Relaxed structures from a DFT study of Zn on Ga's site at the Ga core of the 30° Shockley partial in GaAs (F-43m)

They can include metastable forms and reference structures, such as a clean host or a free molecule. Learned potentials proposed many of the starting structures, and made any amorphous part.

The defect in the dipole's cell (As288Ga287Zn, charge +1), relaxed in r2SCAN:
576
Lattice="21.4436 -19.6645 0.9696 20.3312 19.6645 -0.8532 0 0 16.0337" pbc="T T T"
As 12.494 9.406 -0.361
Ga 28.723 10.222 -0.281
As 17.195 6.133 -0.182
Ga 26.452 6.945 -0.2
As 19.485 9.396 -0.165
As 26.425 9.393 -0.206
Ga 14.827 10.223 -0.235
Ga 21.8 10.21 -0.157
As 14.846 12.681 -0.214
Ga 24.11 13.478 -0.152
As 21.915 2.851 -0.062
Ga 17.261 3.683 -0.114
Ga 24.214 3.673 -0.089
As 24.151 6.124 -0.145
Ga 19.513 6.944 -0.148
As 21.802 12.663 -0.127
Ga 17.175 13.492 -0.138
As 17.232 15.95 -0.055
As 24.134 15.932 -0.081
Ga 19.564 16.772 -0.027
As 12.97 -0.456 0.143
As 19.737 -0.414 0.075
Ga 15.215 0.414 0.056
Ga 22.04 0.4 0.063
Ga 26.872 -2.873 0.247
Ga 12.989 -2.916 0.287
As 31.64 -3.599 0.373
Ga 10.729 -6.302 0.469
Ga 31.606 -6.065 0.486
As 10.758 -3.894 0.475
As 8.393 -7.009 0.598
Ga 6.097 -2.901 0.717
Zn 33.981 -2.906 0.809
As 6.135 -0.428 0.856
Ga 3.896 0.44 0.961
As 41.202 -0.426 1.099
As 34.291 -0.453 1.168
Ga 38.909 0.408 1.155
As 4.218 2.882 1.199
Ga 6.58 3.684 1.264
As 6.637 6.14 1.367
Ga 34.55 3.793 1.456
As 34.539 6.222 1.518
Ga 32.254 0.675 1.571
Ga 8.983 6.926 1.557
Ga 11.329 10.258 1.615
As 11.428 2.809 1.683
As 32.229 3.057 1.659
As 13.689 6.13 1.722
Ga 29.911 6.991 1.684
As 29.896 9.43 1.702
As 9.582 -0.621 1.762
Ga 13.744 3.675 1.799
Ga 27.66 3.698 1.84
As 27.621 6.146 1.799
Ga 16.016 6.947 1.806
As 15.999 9.402 1.781
As 22.959 9.391 1.843
Ga 18.322 10.215 1.836
Ga 25.266 10.205 1.806
As 25.261 12.654 1.833
As 18.435 2.856 1.914
As 25.381 2.854 1.922
Ga 20.744 3.673 1.927
As 20.678 6.124 1.865
Ga 22.988 6.94 1.857
As 18.335 12.671 1.866
Ga 20.654 13.487 1.888
Ga 25.546 0.404 2.037
As 20.705 15.942 1.966
Ga 23.02 16.773 1.951
As 16.282 -0.415 2.116
As 23.243 -0.42 2.068
As 30.165 -0.406 2.051
Ga 11.766 0.397 2.075
Ga 18.58 0.409 2.075
As 18.73 -16.789 2.196
Ga 21.045 -15.956 2.168
As 21.109 -13.5 2.246
As 21.051 -3.682 2.195
Ga 16.412 -2.866 2.218
Ga 23.364 -2.872 2.201
Ga 23.43 -12.684 2.258
Ga 16.519 -12.65 2.299
As 16.509 -10.205 2.329
As 23.453 -10.226 2.288
Ga 18.82 -9.396 2.287
Ga 25.779 -9.416 2.333
As 25.774 -6.955 2.31
As 18.795 -6.946 2.273
Ga 21.108 -6.135 2.259
As 14.119 -3.702 2.307
As 28.066 -3.674 2.298
Ga 30.411 -2.881 2.315
Ga 14.158 -6.154 2.35
Ga 28.103 -6.141 2.378
Ga 9.555 -3.009 2.405
As 30.451 -10.263 2.484
Ga 11.877 -9.434 2.463
As 11.862 -6.994 2.494
As 32.794 -6.931 2.526
Ga 7.232 -6.2 2.614
As 7.25 -3.757 2.666
Ga 7.49 0.412 2.743
Ga 35.138 -6.132 2.758
As 35.174 -3.684 2.807
Ga 37.505 -2.91 2.936
As 2.825 -0.427 2.97
Ga 0.541 0.419 3.026
As 37.706 -0.431 3.133
Ga 35.444 0.483 3.164
As 7.795 2.824 3.257
As 35.621 2.924 3.446
Ga 10.17 3.584 3.609
As 10.164 6.068 3.594
Ga 33.391 6.995 3.552
As 12.494 9.403 3.647
Ga 31.039 3.799 3.691
As 31.071 6.223 3.685
Ga 12.493 6.929 3.7
Ga 28.734 10.227 3.719
As 14.929 2.853 3.847
As 17.19 6.124 3.826
Ga 26.456 6.955 3.808
As 19.488 9.394 3.842
As 26.431 9.403 3.8
Ga 14.827 10.215 3.776
As 14.846 12.675 3.797
As 21.918 2.853 3.941
As 28.803 2.891 3.863
Ga 17.254 3.671 3.898
Ga 24.215 3.676 3.918
As 24.156 6.127 3.86
Ga 19.51 6.94 3.861
Ga 21.804 10.211 3.851
As 21.815 12.667 3.879
Ga 17.175 13.488 3.873
Ga 24.127 13.488 3.854
As 24.179 15.946 3.923
Ga 28.962 0.453 4.023
As 17.236 15.947 3.957
Ga 19.561 16.772 3.985
As 19.773 -0.419 4.069
As 26.691 -0.426 4.08
Ga 15.059 0.41 4.089
Ga 22.066 0.403 4.052
As 22.183 -16.785 4.165
Ga 24.513 -15.955 4.179
Ga 17.608 -15.941 4.218
As 17.58 -3.689 4.219
As 24.541 -3.688 4.23
Ga 19.883 -2.869 4.189
As 12.734 -0.435 4.198
As 17.646 -13.487 4.291
As 24.584 -13.5 4.266
Ga 19.961 -12.673 4.258
Ga 26.917 -12.691 4.33
As 19.97 -10.219 4.289
Ga 15.352 -9.408 4.347
Ga 22.289 -9.407 4.289
As 15.329 -6.961 4.339
As 22.272 -6.952 4.273
Ga 17.634 -6.14 4.279
Ga 24.594 -6.146 4.299
Ga 12.941 -2.883 4.298
Ga 26.863 -2.881 4.267
As 13.049 -10.238 4.434
As 26.95 -10.23 4.352
As 29.295 -6.946 4.413
As 31.65 -3.616 4.415
Ga 29.284 -9.42 4.461
Ga 10.67 -6.138 4.485
Ga 31.63 -6.103 4.502
As 10.637 -3.66 4.498
As 8.384 -6.991 4.602
Ga 6.167 -2.903 4.718
Ga 34.03 -2.908 4.813
As 6.411 -0.44 4.813
Ga 4.084 0.414 4.932
As 41.126 -0.424 5.11
As 34.275 -0.424 5.164
Ga 38.836 0.421 5.167
As 4.248 2.87 5.197
Ga 6.597 3.674 5.257
As 6.647 6.134 5.364
Ga 34.54 3.786 5.492
As 34.534 6.215 5.546
Ga 8.988 6.924 5.559
Ga 11.331 10.244 5.627
Ga 32.209 0.657 5.654
As 11.387 2.784 5.714
As 32.221 3.042 5.691
As 13.678 6.111 5.735
Ga 29.901 7.001 5.708
As 29.892 9.437 5.708
Ga 13.725 3.649 5.817
As 27.613 6.15 5.81
Ga 16.01 6.932 5.815
As 15.999 9.389 5.788
Ga 18.323 10.207 5.842
Ga 25.265 10.2 5.815
As 25.257 12.648 5.846
As 18.441 2.855 5.919
As 25.366 2.854 5.932
Ga 20.748 3.672 5.933
Ga 27.643 3.704 5.872
As 20.681 6.122 5.871
Ga 22.99 6.937 5.864
As 22.959 9.387 5.85
As 18.342 12.664 5.869
Ga 20.661 13.485 5.89
Ga 23.032 16.779 5.945
Ga 18.598 0.407 6.046
As 20.718 15.942 5.964
As 16.306 -0.421 6.063
As 23.207 -0.425 6.08
As 30.124 -0.421 6.077
Ga 25.496 0.403 6.059
As 18.716 -16.784 6.21
Ga 21.037 -15.954 6.178
As 21.043 -3.687 6.209
Ga 16.413 -2.872 6.21
Ga 23.354 -2.876 6.213
As 21.102 -13.499 6.256
Ga 16.514 -12.655 6.315
Ga 23.424 -12.679 6.268
As 16.505 -10.21 6.345
As 23.45 -10.223 6.297
Ga 18.817 -9.4 6.3
Ga 25.778 -9.415 6.345
As 25.773 -6.956 6.32
As 18.79 -6.949 6.287
Ga 14.162 -6.159 6.344
Ga 21.103 -6.139 6.271
As 14.12 -3.708 6.284
As 28.066 -3.681 6.311
Ga 11.628 0.384 6.272
Ga 11.876 -9.439 6.438
As 11.865 -7.001 6.434
Ga 28.103 -6.147 6.393
Ga 30.409 -2.883 6.367
As 30.451 -10.265 6.492
As 32.791 -6.945 6.551
Ga 7.227 -6.213 6.632
Ga 9.523 -3.007 6.623
As 7.226 -3.774 6.711
Ga 35.131 -6.151 6.762
As 35.166 -3.682 6.861
Ga 37.522 -2.89 6.936
As 2.857 -0.417 6.904
Ga 7.35 0.433 6.942
Ga 0.564 0.42 6.974
As 37.669 -0.421 7.161
As 9.517 -0.615 7.253
Ga 35.381 0.456 7.285
As 7.759 2.851 7.285
As 35.602 2.908 7.477
Ga 10.149 3.601 7.631
As 10.156 6.079 7.606
Ga 33.372 7.013 7.575
Ga 31.042 3.781 7.743
As 31.062 6.215 7.694
Ga 12.49 6.929 7.71
As 12.495 9.401 7.658
Ga 28.722 10.222 7.728
As 17.198 6.127 7.834
Ga 26.449 6.946 7.825
As 26.424 9.393 7.811
Ga 14.83 10.212 7.778
As 14.854 12.675 7.798
As 14.951 2.85 7.854
As 28.794 2.888 7.872
Ga 17.264 3.679 7.902
Ga 24.21 3.672 7.936
As 24.149 6.123 7.872
Ga 19.516 6.94 7.868
As 19.489 9.393 7.85
Ga 21.803 10.207 7.859
As 21.806 12.661 7.888
Ga 17.186 13.485 7.874
Ga 24.114 13.477 7.863
As 24.139 15.931 7.934
Ga 28.917 0.446 8.038
As 21.911 2.85 7.954
As 17.248 15.943 7.953
Ga 19.579 16.775 7.983
As 19.733 -0.416 8.086
As 26.653 -0.427 8.073
Ga 15.219 0.413 8.073
Ga 22.035 0.399 8.071
As 22.191 -16.786 8.163
Ga 17.589 -15.95 8.235
Ga 24.522 -15.958 8.176
As 17.563 -3.683 8.229
As 24.535 -3.694 8.236
Ga 19.868 -2.867 8.198
As 12.972 -0.457 8.16
As 17.64 -13.496 8.305
As 24.587 -13.503 8.265
Ga 19.954 -12.679 8.27
Ga 26.922 -12.701 8.333
As 19.969 -10.225 8.299
Ga 22.286 -9.411 8.299
As 22.27 -6.957 8.281
Ga 17.622 -6.136 8.289
Ga 24.59 -6.149 8.308
Ga 12.989 -2.916 8.303
Ga 26.854 -2.878 8.279
As 13.028 -10.207 8.446
As 26.951 -10.237 8.359
Ga 15.34 -9.403 8.359
As 15.314 -6.954 8.35
As 29.293 -6.95 8.427
As 31.645 -3.612 8.447
Ga 29.285 -9.424 8.471
Ga 10.729 -6.302 8.484
Ga 31.626 -6.098 8.523
As 10.758 -3.894 8.491
As 8.393 -7.009 8.609
Ga 6.1 -2.902 8.732
Ga 34.006 -2.819 8.863
As 6.136 -0.429 8.869
Ga 3.897 0.441 8.972
As 41.199 -0.423 9.094
Ga 38.906 0.414 9.151
As 4.22 2.882 9.214
As 34.142 -0.365 9.255
Ga 6.582 3.683 9.28
As 6.637 6.14 9.384
Ga 34.487 3.763 9.519
As 34.528 6.2 9.55
Ga 8.983 6.923 9.575
Ga 11.33 10.243 9.638
As 11.429 2.807 9.7
As 32.19 3 9.709
As 13.69 6.127 9.74
Ga 29.895 7.015 9.709
As 29.889 9.448 9.716
As 9.581 -0.621 9.779
Ga 13.745 3.672 9.816
As 27.616 6.142 9.821
Ga 16.019 6.941 9.82
As 16.003 9.394 9.793
Ga 25.267 10.206 9.824
As 18.436 2.855 9.933
As 25.374 2.854 9.945
Ga 20.746 3.671 9.947
Ga 27.662 3.69 9.9
As 20.68 6.123 9.883
Ga 22.989 6.938 9.877
As 22.96 9.39 9.861
Ga 18.326 10.211 9.85
As 18.341 12.667 9.88
As 25.261 12.655 9.85
Ga 20.659 13.486 9.901
As 30.037 -0.421 10.029
As 20.711 15.942 9.978
Ga 23.025 16.773 9.965
As 16.286 -0.414 10.133
As 23.208 -0.425 10.086
Ga 11.766 0.395 10.092
Ga 18.585 0.408 10.093
Ga 25.498 0.403 10.069
As 18.727 -16.789 10.213
Ga 21.043 -15.958 10.182
As 21.04 -3.688 10.211
Ga 16.413 -2.866 10.235
Ga 23.35 -2.877 10.218
As 21.106 -13.503 10.262
Ga 16.503 -12.66 10.324
Ga 23.428 -12.687 10.275
As 16.503 -10.213 10.348
As 23.449 -10.231 10.305
Ga 18.814 -9.402 10.305
As 18.789 -6.952 10.29
As 25.766 -6.964 10.328
Ga 21.101 -6.14 10.276
As 14.119 -3.7 10.323
As 28.048 -3.691 10.318
Ga 25.775 -9.422 10.351
Ga 14.158 -6.152 10.368
Ga 28.092 -6.15 10.404
Ga 9.556 -3.009 10.422
Ga 30.369 -2.846 10.372
Ga 32.165 0.654 10.396
As 30.45 -10.266 10.504
Ga 11.875 -9.429 10.484
As 11.862 -6.99 10.511
As 32.795 -6.945 10.561
Ga 7.232 -6.201 10.629
As 7.25 -3.757 10.683
Ga 35.139 -6.159 10.763
As 35.191 -3.698 10.836
Ga 7.487 0.412 10.759
Ga 37.546 -2.898 10.938
As 2.826 -0.427 10.979
Ga 0.542 0.419 11.031
As 37.78 -0.439 11.141
Ga 35.502 0.372 11.226
As 7.795 2.823 11.274
As 35.619 2.86 11.461
Ga 10.17 3.583 11.626
As 10.164 6.066 11.612
Ga 33.378 7.005 11.573
Ga 31.078 3.854 11.722
As 31.052 6.267 11.703
Ga 12.493 6.926 11.718
As 12.495 9.398 11.668
Ga 28.731 10.235 11.739
As 17.19 6.125 11.845
Ga 26.457 6.956 11.829
As 26.43 9.404 11.819
Ga 14.829 10.208 11.784
As 14.852 12.664 11.803
As 14.93 2.853 11.865
As 28.841 2.861 11.878
Ga 17.255 3.672 11.916
Ga 24.216 3.674 11.943
As 24.157 6.126 11.881
Ga 19.51 6.941 11.879
As 19.488 9.395 11.86
Ga 21.804 10.212 11.868
As 21.813 12.668 11.897
Ga 17.179 13.483 11.885
Ga 24.126 13.489 11.872
As 24.177 15.947 11.942
As 21.918 2.852 11.963
As 17.242 15.939 11.97
Ga 19.564 16.768 11.995
As 19.773 -0.418 12.094
As 26.633 -0.429 12.101
Ga 15.063 0.411 12.107
Ga 22.065 0.403 12.084
Ga 28.914 0.382 12.051
As 22.184 -16.785 12.178
Ga 17.582 -15.957 12.235
Ga 24.514 -15.955 12.194
As 17.58 -3.688 12.237
As 24.524 -3.698 12.243
Ga 19.882 -2.869 12.208
As 12.737 -0.434 12.215
As 17.642 -13.5 12.308
As 24.584 -13.501 12.281
Ga 19.954 -12.68 12.275
Ga 26.917 -12.69 12.347
As 19.966 -10.225 12.306
Ga 22.284 -9.412 12.306
As 22.264 -6.958 12.289
Ga 24.584 -6.152 12.316
Ga 17.634 -6.138 12.296
Ga 12.942 -2.881 12.316
Ga 26.838 -2.878 12.283
As 26.951 -10.229 12.369
Ga 15.352 -9.404 12.365
As 15.329 -6.958 12.356
As 29.299 -6.942 12.431
As 31.661 -3.589 12.434
As 13.051 -10.229 12.451
Ga 29.286 -9.415 12.48
Ga 10.67 -6.134 12.502
Ga 31.632 -6.076 12.527
As 10.638 -3.657 12.515
As 8.383 -6.986 12.621
Ga 6.166 -2.905 12.736
As 6.407 -0.441 12.831
Ga 34.064 -2.88 12.864
Ga 4.077 0.413 12.949
Ga 32.264 0.639 12.895
As 41.159 -0.43 13.125
Ga 38.879 0.414 13.189
As 4.245 2.869 13.214
As 34.392 -0.444 13.253
Ga 6.594 3.673 13.274
As 6.646 6.134 13.381
Ga 34.519 3.772 13.481
As 34.54 6.207 13.55
Ga 8.987 6.925 13.575
Ga 11.328 10.256 13.642
As 11.386 2.783 13.731
As 32.241 2.975 13.657
Ga 29.896 7.02 13.724
As 29.89 9.452 13.732
Ga 13.724 3.649 13.834
As 13.677 6.112 13.753
As 27.617 6.144 13.826
Ga 16.008 6.937 13.832
As 15.995 9.395 13.806
Ga 25.264 10.202 13.833
As 18.44 2.857 13.939
Ga 27.668 3.691 13.857
As 20.68 6.124 13.89
Ga 22.989 6.939 13.882
As 22.957 9.389 13.869
Ga 18.32 10.211 13.86
As 25.255 12.649 13.865
As 18.336 12.667 13.89
Ga 20.656 13.487 13.909
As 30.259 -0.371 14.007
As 25.38 2.855 13.953
Ga 20.748 3.673 13.953
As 20.709 15.943 13.985
Ga 23.025 16.779 13.964
As 16.307 -0.419 14.082
As 23.215 -0.422 14.115
Ga 18.599 0.409 14.069
Ga 25.508 0.403 14.096
As 18.723 -16.787 14.219
Ga 21.038 -15.954 14.192
As 21.044 -3.685 14.228
Ga 16.414 -2.87 14.229
Ga 23.356 -2.875 14.232
As 21.105 -13.499 14.271
Ga 16.513 -12.655 14.326
Ga 23.425 -12.678 14.284
As 23.451 -10.223 14.313
Ga 18.818 -9.398 14.316
As 25.773 -6.955 14.333
As 18.791 -6.948 14.304
Ga 21.104 -6.138 14.288
As 14.122 -3.705 14.301
As 28.064 -3.671 14.305
Ga 11.626 0.383 14.289
As 16.508 -10.208 14.36
Ga 25.777 -9.413 14.36
Ga 14.163 -6.155 14.361
Ga 28.1 -6.134 14.405
Ga 30.392 -2.824 14.367
As 30.452 -10.265 14.509
Ga 11.876 -9.431 14.453
As 11.865 -6.994 14.451
As 32.795 -6.936 14.565
Ga 9.522 -3.007 14.641
Ga 7.226 -6.213 14.653
As 7.224 -3.774 14.731
Ga 35.144 -6.145 14.763
As 35.173 -3.713 14.873
Ga 37.504 -2.911 14.943
As 2.857 -0.418 14.928
Ga 0.565 0.418 15.004
Ga 7.345 0.434 14.96
As 37.744 -0.44 15.183
As 9.513 -0.615 15.271
Ga 35.485 0.457 15.265
As 7.757 2.852 15.301
As 35.628 2.912 15.458
Ga 10.148 3.602 15.647
As 10.155 6.08 15.622
Ga 33.381 7.02 15.567
Ga 31.075 3.775 15.658
As 31.076 6.212 15.694
Ga 12.488 6.934 15.726
As 14.949 2.852 15.871
As 28.826 2.891 15.873
Ga 29.037 0.448 15.977
As 26.741 -0.416 16.091
As 22.188 -16.786 16.18
Ga 24.519 -15.959 16.194
Ga 17.604 -15.942 16.245
As 17.566 -3.681 16.247
Ga 19.871 -2.865 16.217
As 17.65 -13.489 16.316
As 24.586 -13.504 16.282
Ga 19.962 -12.673 16.285
Ga 26.92 -12.702 16.349
As 19.975 -10.219 16.315
Ga 22.292 -9.406 16.315
As 22.277 -6.951 16.298
Ga 17.624 -6.133 16.306
Ga 24.598 -6.141 16.322
As 24.549 -3.684 16.252
As 26.948 -10.239 16.374
Ga 15.344 -9.399 16.371
As 15.316 -6.95 16.367
As 29.289 -6.954 16.434
As 13.032 -10.203 16.457
Ga 29.28 -9.424 16.485
